Relaxed structures from a DFT study of La on Hf's site in a stack of monoclinic HfO2(010) between Pt(111) electrodes

They can include metastable forms and reference structures, such as a clean host or a free molecule. Learned potentials proposed many of the starting structures, and made any amorphous part.

A periodic cell (Hf55LaO112Pt80), relaxed in r2SCAN:
248
Lattice="10.9768 0 0 3.1423 9.7328 0 -0.1696 0.1661 30.4492" pbc="T T T"
Pt 10.295 2.291 0.023
Pt 9.07 4.759 0.014
Pt 10.561 7.199 0.036
Pt 11.999 9.539 0.01
Pt 5.135 7.114 0.051
Pt 3.796 9.648 0.083
Pt 2.345 7.154 0.18
Pt 3.47 1.431 2.169
Pt 4.93 3.827 2.175
Pt 2.185 3.877 2.199
Pt 6.444 6.248 2.194
Pt 7.905 8.698 2.237
Pt 5.15 8.76 2.24
Pt 6.178 1.399 2.257
Pt 0.729 1.476 2.286
Pt 7.697 3.813 2.255
Pt 10.44 3.874 2.317
Pt 3.697 6.259 2.277
Pt 9.169 6.276 2.3
Pt 8.959 1.421 2.372
Pt 11.909 6.309 2.387
Pt 10.641 8.746 2.373
Pt 13.383 8.739 2.414
Pt 3.559 2.982 4.426
Pt 6.502 7.819 4.439
Pt 2.074 0.548 4.509
Pt 4.831 0.531 4.473
Pt 6.346 2.94 4.473
Pt 5.05 5.386 4.463
Pt 7.803 5.385 4.487
Pt 9.283 7.836 4.528
Pt 7.65 0.566 4.616
Pt 9.114 3.006 4.637
Pt 11.807 2.997 4.586
Pt 2.32 5.409 4.58
Pt 3.762 7.843 4.607
Pt 10.359 0.549 4.696
Pt 10.549 5.412 4.661
Pt 12.02 7.837 4.703
Pt 4.967 2.09 6.661
Pt 6.452 4.495 6.674
Pt 5.141 6.944 6.72
Pt 7.912 6.943 6.681
Pt 6.603 9.387 6.68
Pt 9.416 9.423 6.731
Pt 2.2 2.105 6.77
Pt 3.668 4.527 6.754
Pt 7.771 2.148 6.868
Pt 11.911 4.523 6.938
Pt 10.636 6.953 6.936
Pt 10.473 2.091 6.994
Pt 9.205 4.524 6.969
Pt 2.419 6.934 7.009
Pt 3.891 9.339 6.96
Pt 12.142 9.365 6.976
Pt 5.047 3.663 8.931
Pt 6.497 6.074 8.872
Pt 8.018 8.6 8.864
Pt 3.625 1.254 8.972
Pt 6.315 1.298 9.037
Pt 2.312 3.69 9.105
Pt 5.285 8.508 9.141
Pt 0.835 1.179 9.157
Pt 9.066 1.261 9.204
Pt 7.784 3.704 9.247
Pt 3.779 6.132 9.196
Pt 9.209 6.118 9.167
Pt 10.72 8.527 9.19
Pt 12.003 6.099 9.309
Pt 10.575 3.704 9.519
Pt 13.467 8.501 9.485
O 8.443 6.533 11.037
O 2.569 3.548 11.141
O 4.439 5.885 11.133
O 6.039 8.175 11.114
O 8.734 1.045 11.18
O 1.116 1.071 11.16
O 7.341 4.111 11.28
O 10.308 8.633 11.288
La 5.27 0.423 11.625
Hf 6.458 6.093 11.711
Hf 11.733 2.903 11.865
Hf 12.305 8.899 11.921
Hf 8.111 2.605 12.332
Hf 4.964 9.34 12.393
Hf 3.547 4.688 12.505
Hf 9.66 7.026 12.502
O 11.714 7.208 12.91
O 10.058 2.534 12.985
O 5.528 4.852 13.09
O 6.379 1.783 13.23
O 3.052 9.021 13.212
O 6.766 9.784 13.175
O 1.519 4.12 13.395
O 7.731 6.59 13.442
O 8.593 0.379 13.576
O 1.394 1.414 13.62
O 3.905 2.998 13.623
O 10.088 5.403 13.623
O 5.348 7.694 13.616
O 9.21 8.65 13.665
O 3.027 6.085 13.833
O 7.834 3.634 14.03
Hf 10.415 1.076 14.466
Hf 5.767 3.463 14.544
Hf 11.983 5.867 14.48
Hf 7.217 8.329 14.551
Hf 7.009 0.326 14.94
Hf 2.327 2.738 14.95
Hf 8.573 5.195 15.036
Hf 3.825 7.551 14.986
O 4.976 0.164 15.592
O 11.221 2.59 15.602
O 12.76 7.468 15.564
O 6.517 5.033 15.675
O 8.903 0.909 16.006
O 6.556 2.065 16.048
O 1.86 4.509 16.039
O 3.409 9.408 15.965
O 4.228 3.296 16.074
O 10.498 5.742 16.055
O 8.117 7.001 16.085
O 5.751 8.164 16.057
O 2.611 1.336 16.383
O 10.446 8.668 16.378
O 8.888 3.849 16.524
O 4.157 6.238 16.464
Hf 4.639 1.486 17.097
Hf 10.919 3.926 17.102
Hf 6.196 6.369 17.14
Hf 12.467 8.817 17.057
Hf 8.091 2.273 17.545
Hf 3.372 4.675 17.548
Hf 9.665 7.138 17.544
Hf 4.941 9.56 17.515
O 10.108 2.397 18.209
O 11.678 7.296 18.189
O 6.961 9.695 18.195
O 5.379 4.854 18.253
O 3.042 8.989 18.512
O 8.518 0.462 18.633
O 6.175 1.689 18.573
O 1.475 4.113 18.561
O 7.747 6.553 18.586
O 3.818 2.882 18.659
O 10.106 5.348 18.667
O 5.384 7.777 18.662
O 1.485 1.176 19.004
O 7.743 3.613 19.037
O 3.031 6.055 19.016
O 9.329 8.49 19.023
Hf 10.432 1.031 19.668
Hf 5.727 3.48 19.694
Hf 11.994 5.924 19.671
Hf 7.298 8.354 19.687
Hf 6.984 0.297 20.11
Hf 2.288 2.697 20.112
Hf 8.561 5.154 20.127
Hf 3.845 7.583 20.103
O 4.958 0.159 20.776
O 11.252 2.549 20.777
O 6.542 4.996 20.815
O 12.787 7.466 20.771
O 8.892 0.858 21.13
O 5.768 8.16 21.149
O 4.194 3.296 21.152
O 1.823 4.508 21.203
O 10.464 5.756 21.157
O 8.109 6.948 21.244
O 3.417 9.381 21.203
O 6.528 2.067 21.275
O 8.913 3.756 21.547
O 2.642 1.347 21.593
O 4.184 6.222 21.564
O 10.429 8.695 21.622
Hf 10.895 3.922 22.23
Hf 4.649 1.5 22.288
Hf 6.193 6.376 22.261
Hf 12.473 8.82 22.256
Hf 8.076 2.25 22.713
Hf 3.353 4.685 22.658
Hf 9.655 7.165 22.7
Hf 4.953 9.555 22.68
O 10.096 2.405 23.367
O 5.333 4.888 23.406
O 11.67 7.294 23.384
O 7.016 9.682 23.385
O 3.805 2.905 23.745
O 1.442 4.097 23.727
O 10.078 5.334 23.722
O 5.384 7.761 23.749
O 3.034 8.954 23.693
O 8.499 0.463 23.788
O 7.743 6.624 23.754
O 6.174 1.655 23.863
O 7.666 3.716 24.005
O 2.972 6.058 24.104
O 1.511 1.155 24.165
O 9.412 8.425 24.34
Hf 10.435 1.02 24.812
Hf 5.683 3.487 24.821
Hf 11.959 5.877 24.787
Hf 7.352 8.391 24.883
Hf 8.519 5.19 25.168
Hf 3.889 7.507 25.193
Hf 2.311 2.716 25.291
Hf 7.047 0.264 25.441
O 6.586 4.965 25.915
O 11.301 2.44 25.988
O 8.178 9.853 26.056
O 8.925 0.739 26.224
O 4.2 3.156 26.229
O 10.355 5.713 26.182
O 12.866 7.205 26.155
O 5.756 8.141 26.199
O 3.415 9.238 26.245
O 8.947 3.553 26.28
O 1.746 4.452 26.37
O 4.264 6.043 26.617
O 8.081 6.929 26.581
O 6.551 2.055 26.678
O 2.607 1.365 26.783
O 10.585 8.55 27.066
Hf 10.704 3.824 27.325
Hf 6.212 6.338 27.441
Hf 4.565 1.542 27.455
Hf 12.649 8.975 27.482
Hf 4.977 9.46 27.727
Hf 2.63 5.672 27.782
Hf 7.769 3.195 27.928
Hf 9.775 6.86 27.9
O 8.933 4.968 28.331
O 6.294 4.56 28.374
O 11.49 5.468 28.372
O 6.904 9.598 28.398
O 9.694 2.497 28.464
O 4.969 7.548 28.516
O 0.065 0.163 28.558
O 2.193 7.406 28.622
Pt 4.694 2.383 30.089
Pt 3.389 4.78 30.162
Pt 1.966 2.458 30.27
Pt 7.712 7.306 30.263
Pt 7.393 2.322 30.433
Pt 6.083 4.753 30.392
Pt 11.686 4.896 30.423
Pt 9.176 9.748 30.377
Pt 6.487 9.776 30.387

A periodic cell (Hf55LaO112Pt80), relaxed in r2SCAN:
248
Lattice="10.9768 0 0 3.1423 9.7328 0 -0.1696 0.1661 30.4492" pbc="T T T"
Pt 10.308 2.293 0.035
Pt 9.076 4.75 0.01
Pt 5.153 7.092 0.042
Pt 12.016 9.52 0.039
Pt 10.576 7.177 0.053
Pt 3.81 9.633 0.091
Pt 2.366 7.14 0.186
Pt 4.956 3.787 2.147
Pt 3.507 1.393 2.163
Pt 2.204 3.838 2.198
Pt 7.725 3.751 2.228
Pt 6.475 6.191 2.171
Pt 5.189 8.722 2.228
Pt 7.952 8.652 2.233
Pt 0.765 1.442 2.306
Pt 6.211 1.351 2.256
Pt 10.454 3.819 2.329
Pt 3.722 6.22 2.269
Pt 9.197 6.223 2.308
Pt 8.997 1.386 2.417
Pt 11.932 6.265 2.403
Pt 10.682 8.712 2.404
Pt 13.418 8.707 2.431
Pt 3.615 2.917 4.414
Pt 5.099 5.312 4.446
Pt 6.562 7.735 4.407
Pt 2.136 0.49 4.491
Pt 4.909 0.464 4.477
Pt 6.4 2.873 4.452
Pt 7.859 5.301 4.475
Pt 11.858 2.933 4.619
Pt 2.363 5.344 4.581
Pt 3.82 7.781 4.592
Pt 9.34 7.769 4.551
Pt 7.709 0.52 4.683
Pt 10.417 0.48 4.745
Pt 9.149 2.91 4.725
Pt 10.59 5.325 4.686
Pt 12.067 7.781 4.718
Pt 6.552 4.374 6.644
Pt 6.688 9.263 6.63
Pt 5.092 1.996 6.662
Pt 3.738 4.446 6.733
Pt 7.985 6.842 6.688
Pt 5.207 6.858 6.688
Pt 2.285 2.013 6.77
Pt 9.498 9.348 6.807
Pt 7.871 2.02 7.044
Pt 9.282 4.412 7.005
Pt 11.981 4.432 6.965
Pt 2.484 6.887 6.992
Pt 10.702 6.885 6.96
Pt 3.962 9.274 6.966
Pt 10.553 1.978 7.083
Pt 12.219 9.312 7.066
Pt 3.612 1.163 8.807
Pt 6.55 5.93 8.828
Pt 8.068 8.3 8.836
Pt 5.131 3.577 8.886
Pt 2.384 3.659 9.139
Pt 5.305 8.406 9.096
Pt 6.559 1.276 9.22
Pt 9.313 5.966 9.199
Pt 3.817 6.069 9.151
Pt 10.876 8.556 9.238
Pt 0.866 1.155 9.251
Pt 7.887 3.611 9.316
Pt 12.072 6.058 9.286
Pt 10.654 3.619 9.576
Pt 13.589 8.487 9.601
Pt 9.186 1.217 9.813
O 5 0.18 10.097
O 8.492 6.344 11.047
O 4.43 5.817 11.098
O 5.96 7.947 11.075
O 1.573 1.111 11.191
O 2.758 3.459 11.226
O 7.228 3.973 11.286
O 10.374 8.65 11.288
La 4.443 1.665 11.73
Hf 6.497 5.982 11.665
Hf 11.803 2.855 11.884
Hf 12.288 8.856 11.907
Hf 8.076 2.481 12.329
Hf 4.935 9.145 12.279
Hf 3.506 4.842 12.547
Hf 9.634 7.13 12.45
O 10.051 2.491 12.877
O 11.738 7.19 12.857
O 6.721 9.711 13.044
O 5.477 4.851 13.095
O 3.022 9.059 13.227
O 6.29 1.824 13.288
O 8.52 0.518 13.354
O 1.484 4.188 13.356
O 7.678 6.614 13.391
O 1.376 1.469 13.637
O 10.063 5.495 13.605
O 3.853 3.062 13.651
O 5.301 7.691 13.675
O 9.251 8.562 13.821
O 7.839 3.66 13.936
O 2.981 6.167 13.897
Hf 10.403 1.109 14.429
Hf 11.927 5.919 14.489
Hf 7.2 8.366 14.502
Hf 5.76 3.504 14.588
Hf 6.936 0.351 14.883
Hf 2.253 2.782 14.981
Hf 8.553 5.247 14.985
Hf 3.789 7.634 15.029
O 4.904 0.263 15.521
O 12.685 7.557 15.546
O 11.161 2.653 15.563
O 6.503 5.069 15.658
O 8.848 0.923 15.894
O 1.808 4.562 16.039
O 10.449 5.79 16.048
O 3.373 9.48 15.983
O 6.522 2.107 16.055
O 4.193 3.346 16.077
O 8.076 7.032 16.067
O 5.732 8.224 16.064
O 2.558 1.405 16.414
O 10.371 8.767 16.431
O 8.849 3.881 16.481
O 4.121 6.295 16.48
Hf 4.606 1.526 17.097
Hf 10.87 3.976 17.102
Hf 6.172 6.42 17.13
Hf 12.407 8.874 17.058
Hf 8.056 2.314 17.523
Hf 9.62 7.187 17.53
Hf 4.911 9.597 17.523
Hf 3.343 4.718 17.552
O 10.084 2.413 18.167
O 5.354 4.888 18.237
O 11.643 7.324 18.169
O 6.945 9.723 18.178
O 3.004 9.022 18.51
O 8.484 0.513 18.612
O 6.141 1.723 18.568
O 1.441 4.147 18.553
O 7.715 6.592 18.574
O 3.788 2.921 18.655
O 10.07 5.375 18.653
O 5.355 7.812 18.663
O 1.462 1.2 19.019
O 7.719 3.643 19.017
O 3 6.086 19.021
O 9.304 8.51 19.043
Hf 10.402 1.067 19.663
Hf 5.696 3.514 19.687
Hf 11.96 5.96 19.664
Hf 7.269 8.388 19.69
Hf 6.952 0.331 20.106
Hf 2.259 2.733 20.114
Hf 8.531 5.186 20.122
Hf 3.813 7.619 20.104
O 4.925 0.2 20.766
O 11.215 2.593 20.758
O 6.513 5.033 20.797
O 12.751 7.505 20.759
O 8.861 0.885 21.116
O 4.163 3.328 21.144
O 10.431 5.788 21.146
O 5.738 8.193 21.146
O 1.791 4.543 21.198
O 8.078 6.98 21.237
O 3.385 9.417 21.2
O 6.499 2.103 21.268
O 8.879 3.789 21.542
O 2.608 1.384 21.598
O 4.151 6.258 21.562
O 10.394 8.736 21.63
Hf 10.864 3.953 22.23
Hf 4.621 1.532 22.29
Hf 6.165 6.405 22.259
Hf 12.443 8.85 22.257
Hf 8.048 2.275 22.711
Hf 3.325 4.714 22.655
Hf 9.629 7.193 22.699
Hf 4.925 9.581 22.681
O 10.074 2.423 23.352
O 5.311 4.902 23.38
O 11.648 7.314 23.372
O 6.993 9.704 23.378
O 3.779 2.933 23.741
O 1.417 4.123 23.72
O 10.053 5.36 23.719
O 7.723 6.65 23.745
O 5.359 7.784 23.745
O 3.01 8.978 23.689
O 8.475 0.49 23.788
O 6.149 1.679 23.854
O 7.648 3.734 24.006
O 2.953 6.079 24.106
O 1.49 1.176 24.167
O 9.393 8.442 24.344
Hf 10.412 1.043 24.812
Hf 5.66 3.515 24.815
Hf 11.937 5.902 24.79
Hf 7.329 8.413 24.88
Hf 8.497 5.213 25.171
Hf 3.869 7.527 25.199
Hf 2.29 2.738 25.291
Hf 7.027 0.281 25.447
O 6.546 5.025 25.867
O 11.277 2.468 25.974
O 8.157 9.874 26.048
O 12.843 7.236 26.148
O 8.906 0.756 26.229
O 4.183 3.177 26.223
O 10.337 5.734 26.184
O 5.738 8.159 26.195
O 3.399 9.263 26.244
O 8.921 3.576 26.283
O 1.729 4.475 26.365
O 4.237 6.064 26.621
O 8.065 6.939 26.589
O 6.535 2.07 26.672
O 2.585 1.391 26.787
O 10.566 8.566 27.077
Hf 10.691 3.844 27.327
Hf 6.194 6.346 27.439
Hf 4.548 1.563 27.452
Hf 12.637 8.987 27.485
Hf 4.966 9.476 27.729
Hf 2.614 5.678 27.794
Hf 7.777 3.172 27.94
Hf 9.755 6.873 27.913
O 6.31 4.553 28.336
O 8.945 4.959 28.34
O 11.483 5.475 28.378
O 6.896 9.611 28.387
O 9.713 2.493 28.462
O 4.962 7.562 28.513
O 0.054 0.161 28.569
O 13.155 7.415 28.625
Pt 4.711 2.359 30.082
Pt 3.403 4.761 30.149
Pt 7.727 7.293 30.246
Pt 1.977 2.443 30.269
Pt 7.411 2.285 30.424
Pt 6.087 4.722 30.364
Pt 11.707 4.887 30.43
Pt 9.189 9.718 30.371
Pt 6.499 9.755 30.382

A periodic cell (Hf56O112Pt80), relaxed in r2SCAN:
248
Lattice="10.9768 0 0 3.1423 9.7328 0 -0.1696 0.1661 30.4492" pbc="T T T"
Pt 7.553 2.161 0.008
Pt 10.287 2.292 0.04
Pt 9.068 4.766 0.035
Pt 10.555 7.207 0.037
Pt 11.992 9.546 0.017
Pt 5.135 7.12 0.067
Pt 3.791 9.65 0.096
Pt 2.342 7.16 0.178
Pt 3.465 1.432 2.206
Pt 4.92 3.826 2.195
Pt 2.175 3.875 2.214
Pt 6.439 6.258 2.221
Pt 6.169 1.402 2.304
Pt 0.718 1.478 2.312
Pt 7.682 3.816 2.291
Pt 10.427 3.879 2.325
Pt 3.69 6.262 2.276
Pt 9.158 6.287 2.321
Pt 7.898 8.713 2.281
Pt 5.146 8.769 2.262
Pt 8.943 1.423 2.397
Pt 11.897 6.314 2.384
Pt 10.629 8.748 2.391
Pt 13.371 8.744 2.414
Pt 6.325 2.944 4.525
Pt 3.543 2.982 4.454
Pt 5.036 5.395 4.472
Pt 7.785 5.412 4.522
Pt 6.498 7.844 4.478
Pt 4.824 0.548 4.556
Pt 2.071 0.558 4.554
Pt 11.79 3.001 4.604
Pt 2.306 5.417 4.569
Pt 3.755 7.861 4.602
Pt 9.273 7.86 4.563
Pt 7.624 0.574 4.664
Pt 10.345 0.558 4.702
Pt 9.085 3.009 4.661
Pt 10.535 5.425 4.663
Pt 12.013 7.851 4.702
Pt 3.649 4.531 6.747
Pt 6.42 4.51 6.696
Pt 5.127 6.971 6.717
Pt 7.905 7.02 6.736
Pt 2.195 2.102 6.836
Pt 4.935 2.091 6.76
Pt 6.591 9.413 6.777
Pt 9.392 9.46 6.835
Pt 11.885 4.536 6.922
Pt 9.16 4.553 6.945
Pt 10.625 6.983 6.937
Pt 7.702 2.142 6.96
Pt 10.439 2.119 6.981
Pt 2.408 6.943 6.99
Pt 3.877 9.369 6.981
Pt 12.131 9.381 6.974
Pt 6.471 6.073 8.854
Pt 4.988 3.643 8.965
Pt 7.984 8.657 9.034
Pt 2.257 3.695 9.089
Pt 9.167 6.156 9.141
Pt 0.795 1.182 9.182
Pt 9.009 1.241 9.198
Pt 3.569 1.251 9.176
Pt 3.729 6.112 9.162
Pt 5.23 8.494 9.177
Pt 10.682 8.554 9.214
Pt 6.226 1.303 9.344
Pt 7.71 3.664 9.257
Pt 11.954 6.123 9.314
Pt 10.485 3.748 9.457
Pt 13.433 8.488 9.47
O 4.464 5.653 11.044
O 8.419 6.544 11.024
O 2.497 3.616 11.123
O 5.781 7.948 11.11
O 8.894 1.02 11.188
O 0.99 1.209 11.227
O 7.372 4.115 11.297
O 10.232 8.748 11.377
Hf 5.556 0.34 11.734
Hf 11.621 3.078 11.743
Hf 6.448 6.017 11.671
Hf 12.364 8.871 11.92
Hf 5.027 9.421 12.248
Hf 8.142 2.563 12.264
Hf 3.533 4.648 12.512
Hf 9.641 7.001 12.479
O 7.018 9.7 12.759
O 11.694 7.184 12.863
O 6.342 1.687 13.017
O 10.089 2.544 12.999
O 5.511 4.899 13.142
O 3.078 9.033 13.121
O 1.516 4.105 13.395
O 7.728 6.58 13.429
O 8.606 0.385 13.569
O 3.918 2.976 13.622
O 10.083 5.375 13.584
O 5.384 7.91 13.646
O 9.236 8.658 13.64
O 1.525 1.239 13.769
O 3.035 6.117 13.783
O 7.801 3.556 13.997
Hf 10.469 1.068 14.438
Hf 5.762 3.469 14.539
Hf 11.993 5.863 14.459
Hf 7.239 8.35 14.499
Hf 7.047 0.302 14.939
Hf 2.332 2.71 14.942
Hf 8.565 5.157 14.997
Hf 3.846 7.572 14.952
O 4.941 0.224 15.485
O 12.761 7.486 15.52
O 11.235 2.589 15.581
O 6.529 5.006 15.668
O 8.93 0.89 15.995
O 6.574 2.043 16.006
O 1.866 4.522 16.025
O 10.492 5.735 16.019
O 8.125 7 16.026
O 3.423 9.388 15.964
O 4.247 3.3 16.067
O 5.791 8.167 16.059
O 2.617 1.369 16.44
O 4.171 6.245 16.427
O 10.434 8.674 16.368
O 8.899 3.834 16.494
Hf 12.49 8.81 17.049
Hf 4.648 1.485 17.087
Hf 10.934 3.926 17.084
Hf 6.209 6.376 17.118
Hf 8.11 2.261 17.528
Hf 3.384 4.68 17.531
Hf 9.665 7.121 17.523
Hf 4.96 9.551 17.508
O 10.126 2.388 18.189
O 5.387 4.86 18.237
O 11.683 7.277 18.153
O 6.998 9.672 18.164
O 6.193 1.687 18.546
O 1.49 4.107 18.547
O 3.054 8.983 18.502
O 8.531 0.453 18.619
O 3.836 2.881 18.645
O 10.115 5.337 18.645
O 7.765 6.548 18.552
O 5.401 7.769 18.657
O 1.508 1.152 19.017
O 7.758 3.608 19.017
O 3.041 6.057 18.999
O 9.35 8.473 19.014
Hf 10.447 1.028 19.663
Hf 5.739 3.48 19.679
Hf 12.005 5.92 19.659
Hf 7.314 8.346 19.68
Hf 6.996 0.289 20.099
Hf 2.303 2.694 20.104
Hf 8.572 5.145 20.117
Hf 3.857 7.58 20.098
O 4.965 0.161 20.755
O 11.262 2.552 20.762
O 6.552 4.999 20.795
O 12.792 7.468 20.752
O 8.902 0.853 21.117
O 4.205 3.294 21.14
O 10.472 5.751 21.141
O 5.78 8.157 21.141
O 1.834 4.507 21.192
O 8.12 6.943 21.229
O 3.426 9.376 21.198
O 6.539 2.063 21.261
O 8.919 3.753 21.538
O 2.65 1.349 21.594
O 4.191 6.221 21.557
O 10.434 8.696 21.618
Hf 10.904 3.92 22.224
Hf 4.659 1.497 22.282
Hf 6.202 6.373 22.256
Hf 12.481 8.816 22.251
Hf 8.083 2.245 22.709
Hf 3.361 4.681 22.655
Hf 9.663 7.162 22.699
Hf 4.963 9.551 22.68
O 10.106 2.398 23.355
O 5.345 4.879 23.391
O 11.68 7.285 23.37
O 7.029 9.675 23.375
O 3.814 2.902 23.739
O 1.451 4.095 23.718
O 10.085 5.331 23.716
O 7.753 6.622 23.745
O 5.392 7.756 23.746
O 3.043 8.951 23.688
O 8.508 0.459 23.78
O 6.182 1.653 23.856
O 7.678 3.709 24.004
O 2.986 6.051 24.104
O 1.522 1.15 24.165
O 9.422 8.421 24.339
Hf 10.443 1.016 24.809
Hf 5.692 3.485 24.82
Hf 11.969 5.875 24.789
Hf 7.359 8.387 24.885
Hf 8.525 5.186 25.171
Hf 3.895 7.505 25.199
Hf 2.319 2.714 25.292
Hf 7.053 0.26 25.446
O 6.586 4.972 25.906
O 11.303 2.444 25.981
O 12.869 7.21 26.145
O 8.182 9.853 26.055
O 8.932 0.737 26.218
O 4.208 3.155 26.225
O 10.362 5.71 26.18
O 5.762 8.142 26.2
O 3.422 9.24 26.247
O 8.942 3.555 26.291
O 1.754 4.452 26.368
O 4.265 6.046 26.629
O 8.088 6.927 26.579
O 6.558 2.053 26.687
O 2.612 1.367 26.786
O 10.59 8.551 27.067
Hf 10.704 3.82 27.328
Hf 6.218 6.336 27.447
Hf 4.57 1.543 27.462
Hf 12.656 8.98 27.486
Hf 4.985 9.46 27.736
Hf 2.632 5.664 27.793
Hf 9.782 6.856 27.907
Hf 7.772 3.196 27.952
O 8.935 4.971 28.341
O 6.297 4.564 28.387
O 11.494 5.462 28.374
O 6.906 9.612 28.415
O 9.697 2.498 28.474
O 4.988 7.551 28.526
O 0.073 0.164 28.564
O 2.199 7.405 28.616
Pt 4.687 2.385 30.104
Pt 3.384 4.78 30.175
Pt 1.957 2.46 30.29
Pt 7.708 7.313 30.285
Pt 6.077 4.756 30.414
Pt 11.678 4.898 30.432
Pt 6.483 9.781 30.412
Pt 9.168 9.755 30.409
